Relaxed surfaces of SiMg3Ga2O8 (P4332)

Miller indices refer to the conventional cell with roughly a = 8.2 Å. A slab's termination, or an adsorbate's site, needn't be the most stable one. Unless it was free, the lattice is the bulk crystal's, which may come from another functional.

A (100) slab (16 Ga, 24 Mg, 64 O and 8 Si atoms), relaxed in r2SCAN:
112
Lattice="8.1582 0 0 0 8.1582 0 0 0 30.5363" pbc="T T F"
O 2.779 1.309 7.768
O 0.693 3.094 7.993
O 2.789 4.938 8.017
Mg 5.135 0.931 8.144
O 7.25 1.31 8.145
O 5.428 2.893 8.138
O 7.074 4.812 8.119
Mg 0.819 5.17 8.102
Mg 3.129 6.935 8.112
O 5.034 7.147 8.058
Ga 0.96 0.98 8.282
Ga 2.747 3.103 8.301
O 1.108 7.178 8.316
Si 7.101 3.094 8.364
Ga 6.085 6.076 9.095
O 7.137 3.039 10.07
O 3.096 3.15 10.098
O 2.817 7.106 10.146
O 7.318 7.09 10.146
O 0.907 0.699 10.172
O 5.054 0.987 10.164
Mg 5.065 3.026 10.165
Mg 3.03 5.114 10.186
O 0.991 5.328 10.152
Si 0.981 7.105 10.191
Mg 7.029 0.964 10.257
O 5.065 5.107 10.386
Ga 8.116 4.154 11.21
Ga 3.997 8.109 11.222
O 0.984 7.129 11.983
Mg 3.01 3.051 12.119
O 7.098 1.022 12.244
Mg 0.966 1.068 12.17
O 1.014 3.078 12.209
O 5.068 3.297 12.191
O 3.27 5.091 12.208
Si 5.079 5.107 12.204
O 6.884 5.122 12.244
O 5.084 6.911 12.227
Mg 7.113 7.166 12.254
O 3.023 1.033 12.424
Ga 2.072 6.166 13.201
Ga 6.047 2.093 13.283
O 5.093 5.111 14.019
O 1.235 1.034 14.224
Si 3.039 1.027 14.24
O 3.036 2.826 14.222
Mg 1.01 3.095 14.213
O 1.01 5.112 14.237
O 4.845 1.01 14.261
Mg 7.152 5.139 14.263
Mg 5.118 7.142 14.285
O 7.134 7.154 14.275
O 3.057 7.378 14.256
O 7.131 3.072 14.483
Ga 4.112 4.024 15.219
Ga 0.032 0.055 15.317
O 3.052 1.007 16.053
Mg 5.089 0.984 16.323
O 7.115 1.253 16.315
O 5.314 3.045 16.312
O 0.766 3.069 16.275
Si 7.118 3.052 16.296
O 7.136 4.86 16.281
Mg 1.039 5.096 16.252
O 3.055 5.083 16.262
Mg 3.073 7.098 16.273
O 5.089 7.125 16.299
O 1.014 7.126 16.518
Ga 1.968 1.986 17.254
Ga 6.151 6.071 17.336
O 7.102 3.046 18.112
O 0.989 0.783 18.346
O 5.093 1.001 18.327
O 3.019 3.057 18.292
Mg 3.034 5.072 18.282
O 1.005 5.326 18.309
Si 1 7.13 18.332
O 2.805 7.116 18.293
O 7.349 7.146 18.328
Mg 7.089 1.028 18.417
Mg 5.045 3.011 18.366
O 5.063 5.109 18.553
Ga 8.076 4.128 19.314
Ga 4.037 8.083 19.327
O 0.986 7.13 20.15
Mg 2.95 3.116 20.279
Si 5.06 5.132 20.345
O 7.175 0.929 20.438
Mg 0.986 1.053 20.371
O 0.974 3.092 20.372
O 4.986 3.38 20.365
O 3.239 5.147 20.39
O 6.896 5.131 20.39
O 5.07 6.909 20.384
Mg 7.109 7.123 20.351
O 3.058 1.04 20.466
Ga 2.006 6.162 21.441
Si 3.022 0.985 22.172
Ga 6.826 0.976 22.235
O 5.187 5.059 22.22
Ga 5.039 3.099 22.255
O 1.349 1.186 22.398
O 3.171 2.769 22.391
Mg 1.056 3.148 22.392
Mg 7.208 5.302 22.425
Mg 4.898 7.067 22.435
O 2.995 7.426 22.417
O 4.772 0.985 22.543
O 0.955 5.09 22.478
O 6.868 7.299 22.519
O 6.858 2.77 22.768
